Relaxed structures: Pnma Sb2Se3(101) on R-3m RbLuSe2(10-11)

2 cells of Sb2Se3(101) on 4 of RbLuSe2(10-11), with [010] along [1-210]; the film is strained by +3.0% and −4.5% in the plane and +0.1% along its normal. The learned potential PET-MAD placed the film on the substrate, for up to three pairs of terminations. DFT then relaxed up to 6 Å on each side of the interface, with the rest of the substrate held and the rest of the film rigid, and the same atoms of each slab alone.

The interface (24 Lu, 24 Rb, 48 Sb and 120 Se atoms), relaxed in r2SCAN+rVV10:
216
Lattice="8.2219 0 0 -4.111 15.9562 0 0 0 61.44" pbc="T T F"
Rb 2.022 5.028 6.802
Rb -0.034 13.006 6.802
Se 0.022 7.504 7.735
Se -2.034 15.482 7.735
Se 4.093 7.417 7.787
Se 2.037 15.395 7.787
Lu -0.016 0.811 8.926
Lu -2.071 8.79 8.926
Lu 4.128 0.845 8.957
Lu 2.072 8.823 8.957
Se 2.045 2.722 9.646
Se -0.011 10.7 9.646
Se 6.177 2.67 9.675
Se 4.122 10.648 9.675
Rb -0.057 5.266 10.348
Rb -2.112 13.245 10.348
Rb 4.168 5.241 10.38
Rb 2.112 13.219 10.38
Se 6.178 7.835 11.448
Se 4.122 15.813 11.448
Se 2.047 7.824 11.454
Se -0.009 15.802 11.454
Lu 2.056 1.638 12.29
Lu 6.167 1.623 12.29
Lu 0 9.616 12.29
Lu 4.112 9.601 12.29
Se 0 3.29 13.246
Se 4.111 3.29 13.246
Se -2.055 11.268 13.246
Se 2.055 11.268 13.246
Rb 2.055 5.86 14.059
Rb 6.166 5.86 14.059
Rb 0 13.838 14.059
Rb 4.111 13.838 14.059
Se 2.056 0.451 14.873
Se 6.166 0.451 14.873
Se 0 8.429 14.873
Se 4.111 8.429 14.873
Lu 0 2.135 15.82
Lu 4.111 2.135 15.82
Lu -2.055 10.114 15.82
Lu 2.055 10.114 15.82
Se 2.055 3.82 16.766
Se 6.166 3.82 16.766
Se 0 11.798 16.766
Se 4.111 11.798 16.766
Rb 0 6.389 17.58
Rb 4.111 6.389 17.58
Rb -2.055 14.367 17.58
Rb 2.055 14.367 17.58
Se 0 0.981 18.394
Se 4.111 0.981 18.394
Se -2.055 8.959 18.394
Se 2.056 8.959 18.394
Lu 2.055 2.665 19.34
Lu 6.166 2.665 19.34
Lu 0 10.643 19.34
Lu 4.111 10.643 19.34
Se 0 4.349 20.287
Se 4.111 4.349 20.287
Se -2.055 12.328 20.287
Se 2.056 12.328 20.287
Rb 2.055 6.919 21.101
Rb 6.166 6.919 21.101
Rb 0 14.897 21.101
Rb 4.111 14.897 21.101
Se 2.055 1.51 21.914
Se 6.166 1.51 21.914
Se 0 9.488 21.914
Se 4.111 9.488 21.914
Lu 4.109 3.198 22.844
Lu 0.002 3.199 22.858
Lu 2.053 11.142 22.855
Lu -2.054 11.151 22.86
Se 0.008 12.873 23.668
Se 4.102 12.857 23.667
Se 2.059 4.899 23.85
Se 6.162 4.888 23.841
Rb -2.122 15.444 24.605
Rb 2.12 15.445 24.606
Rb -0.047 7.506 24.783
Rb 4.156 7.507 24.776
Se 4.113 2.053 25.435
Se -2.061 10.037 25.441
Se -0.003 2.07 25.452
Se 2.058 9.985 25.486
Lu -0.01 11.83 26.202
Lu 4.118 11.846 26.218
Lu 2.045 3.679 26.34
Lu 6.177 3.686 26.338
Se -2.054 13.377 27.043
Se 2.05 13.368 27.031
Se 0.005 5.329 27.505
Se 4.105 5.323 27.477
Rb 0 15.771 27.973
Rb 2.06 8.015 28.495
Se 2.05 2.339 28.935
Se 6.175 2.343 28.918
Se 0.016 10.84 29.06
Se 4.11 10.815 29.054
Sb -0.001 3.938 29.845
Sb 4.113 3.911 29.785
Se -2.094 14.263 30.131
Se 2.116 14.301 30.123
Sb -2.054 11.647 30.614
Sb 2.07 11.696 30.601
Se 2.042 5.738 31.328
Se 6.185 5.746 31.363
Sb 4.121 15.045 31.916
Sb -0.003 15.023 31.96
Sb -0.015 7.743 32.36
Sb 4.125 7.791 32.38
Se 0.007 2.686 32.689
Se 4.113 2.69 32.686
Se 0.004 12.578 32.794
Se 4.122 12.605 32.8
Se 2.064 9.444 33.242
Se -2.055 9.452 33.241
Sb 2.062 4.28 33.525
Sb 6.17 4.317 33.558
Se -2.032 15.539 34.022
Se 2.049 15.537 34.017
Se -0.001 6.5 34.576
Se 4.119 6.495 34.568
Sb -2.052 13.07 34.861
Sb 2.06 13.07 34.861
Sb -2.047 8.749 35.873
Sb 2.064 8.749 35.873
Se 0.008 10.485 36.031
Se 4.119 10.485 36.031
Sb 0.006 0.395 36.309
Sb 4.117 0.395 36.309
Se 0.007 13.705 36.668
Se 4.118 13.705 36.668
Se 0.007 3.43 36.969
Se 4.118 3.43 36.969
Se 2.063 0.388 38.073
Se 6.174 0.388 38.073
Se 2.064 6.076 38.373
Se 6.175 6.076 38.373
Sb 2.063 3.432 38.735
Sb 6.174 3.432 38.735
Se -2.054 9.297 39.019
Se 2.057 9.297 39.019
Sb 0.006 11.028 39.176
Sb 4.117 11.028 39.176
Sb 0.006 6.705 40.187
Sb 4.117 6.705 40.187
Se -2.052 13.213 40.2
Se 2.059 13.213 40.2
Sb 0.006 15.291 40.792
Sb 4.117 15.291 40.792
Se 0.006 4.279 41.076
Se 4.117 4.279 41.076
Se 2.065 1.066 41.595
Se 6.176 1.066 41.595
Se 0.007 10.488 41.812
Se 4.118 10.488 41.812
Se 2.063 7.274 42.321
Se 6.174 7.274 42.321
Sb -2.049 12.224 42.607
Sb 2.062 12.224 42.607
Sb 2.059 4.85 43.217
Sb 6.17 4.85 43.217
Se 0.007 14.306 43.198
Se 4.118 14.306 43.198
Sb 2.064 0.53 44.228
Sb 6.175 0.53 44.228
Se 0.008 2.266 44.387
Se 4.119 2.266 44.387
Sb 0.006 8.132 44.664
Sb 4.117 8.132 44.664
Se 0.007 5.485 45.024
Se 4.118 5.485 45.024
Se 0.007 11.166 45.325
Se 4.118 11.166 45.325
Se -2.048 8.125 46.429
Se 2.063 8.125 46.429
Se -2.047 13.813 46.729
Se 2.064 13.813 46.729
Sb -2.048 11.169 47.091
Sb 2.063 11.169 47.091
Se 2.057 1.078 47.375
Se 6.168 1.078 47.375
Sb 0.006 2.808 47.532
Sb 4.117 2.808 47.532
Sb 0.006 14.442 48.542
Sb 4.117 14.442 48.542
Se 2.059 4.994 48.556
Se 6.17 4.994 48.556
Sb -0.006 7.06 49.188
Sb 4.105 7.06 49.188
Se 0.01 11.987 49.392
Se 4.121 11.987 49.392
Se -2.05 8.832 50.011
Se 2.061 8.832 50.011
Se 0.004 2.228 50.158
Se 4.115 2.228 50.158
Se -2.042 14.966 50.589
Se 2.069 14.966 50.589
Sb 2.053 3.95 50.926
Sb 6.164 3.95 50.926
Se 0.005 6.018 51.545
Se 4.116 6.018 51.545
Sb -2.049 12.594 51.588
Sb 2.062 12.594 51.588
Sb -2.055 8.304 52.581
Sb 2.056 8.304 52.581
Sb -4.097 15.939 52.986
Sb 0.014 15.939 52.986
Se 0.003 9.933 53.097
Se 4.114 9.933 53.097
Se 0.011 13.325 53.374
Se 4.122 13.325 53.374
Se 2.069 0.456 54.608
Se 6.18 0.456 54.608

The strained slab of Pnma Sb2Se3(101) alone (48 Sb and 72 Se atoms), relaxed in r2SCAN+rVV10:
120
Lattice="8.2219 0 0 -4.111 15.9562 0 0 0 40.32" pbc="T T F"
Se 0.003 10.98 7.251
Se 4.114 10.98 7.251
Se -2.052 14.057 8.474
Se 2.059 14.057 8.475
Se 2.057 1.532 8.717
Se 6.168 1.532 8.714
Sb -2.052 11.455 8.881
Sb 2.058 11.455 8.881
Sb 0.001 3.168 9.224
Sb 4.112 3.168 9.224
Se 2.057 5.45 10.279
Se 6.168 5.45 10.278
Sb 0.003 14.822 10.252
Sb 4.115 14.822 10.252
Sb 0 7.521 10.914
Sb 4.111 7.521 10.914
Se 0.002 12.459 11.274
Se 4.113 12.459 11.274
Se -2.054 9.254 11.703
Se 2.057 9.255 11.703
Se 0.002 2.617 11.785
Se 4.112 2.617 11.785
Se -2.054 15.452 12.42
Se 2.057 15.452 12.419
Sb 2.055 4.392 12.632
Sb 6.166 4.388 12.63
Se 0.002 6.435 13.264
Se 4.112 6.435 13.263
Sb -2.059 13.015 13.314
Sb 2.052 13.015 13.314
Sb -2.054 8.695 14.325
Sb 2.057 8.695 14.325
Se 0.001 10.431 14.484
Se 4.112 10.431 14.484
Sb -0.001 0.341 14.762
Sb 4.11 0.341 14.762
Se 0 13.65 15.121
Se 4.111 13.65 15.121
Se 0 3.375 15.422
Se 4.111 3.375 15.422
Se 2.056 0.334 16.526
Se 6.167 0.334 16.526
Se 2.057 6.022 16.826
Se 6.168 6.022 16.826
Sb 2.056 3.378 17.188
Sb 6.167 3.378 17.188
Se -2.061 9.243 17.472
Se 2.05 9.243 17.472
Sb -0.001 10.973 17.629
Sb 4.11 10.973 17.629
Sb -0.001 6.65 18.639
Sb 4.11 6.65 18.639
Se -2.059 13.159 18.653
Se 2.052 13.159 18.653
Sb -0.001 15.237 19.245
Sb 4.11 15.237 19.245
Se -0.001 4.225 19.529
Se 4.109 4.225 19.529
Se 2.058 1.012 20.048
Se 6.169 1.012 20.048
Se 0 10.433 20.265
Se 4.111 10.433 20.265
Se 2.056 7.219 20.773
Se 6.167 7.219 20.773
Sb -2.056 12.169 21.06
Sb 2.055 12.169 21.06
Sb 2.052 4.796 21.67
Sb 6.163 4.796 21.67
Se 0 14.252 21.651
Se 4.111 14.252 21.651
Sb 2.057 0.475 22.681
Sb 6.168 0.475 22.681
Se 0.001 2.211 22.84
Se 4.112 2.211 22.84
Sb -0.001 8.078 23.117
Sb 4.11 8.078 23.117
Se 0 5.431 23.476
Se 4.111 5.431 23.476
Se 0 11.112 23.777
Se 4.111 11.112 23.777
Se -2.055 8.07 24.882
Se 2.056 8.07 24.882
Se -2.054 13.759 25.182
Se 2.057 13.759 25.182
Sb -2.055 11.115 25.543
Sb 2.056 11.115 25.543
Se 2.05 1.024 25.827
Se 6.161 1.024 25.827
Sb -0.001 2.754 25.985
Sb 4.11 2.754 25.985
Se 2.052 4.939 27.009
Se 6.163 4.939 27.009
Sb -0.001 14.387 26.995
Sb 4.11 14.387 26.995
Sb -0.013 7.005 27.641
Sb 4.098 7.005 27.641
Se 0.003 11.933 27.845
Se 4.114 11.933 27.845
Se -2.057 8.777 28.463
Se 2.054 8.777 28.463
Se -0.003 2.174 28.611
Se 4.108 2.174 28.611
Se -2.049 14.912 29.042
Se 2.062 14.912 29.042
Sb 2.046 3.896 29.379
Sb 6.157 3.896 29.379
Se -0.002 5.963 29.998
Se 4.109 5.963 29.998
Sb -2.056 12.54 30.041
Sb 2.055 12.54 30.041
Sb -2.062 8.25 31.034
Sb 2.049 8.25 31.034
Sb 0.007 15.885 31.439
Sb 4.118 15.885 31.439
Se -0.004 9.879 31.55
Se 4.107 9.879 31.55
Se 0.004 13.27 31.827
Se 4.115 13.27 31.827
Se 2.062 0.401 33.06
Se 6.173 0.401 33.06
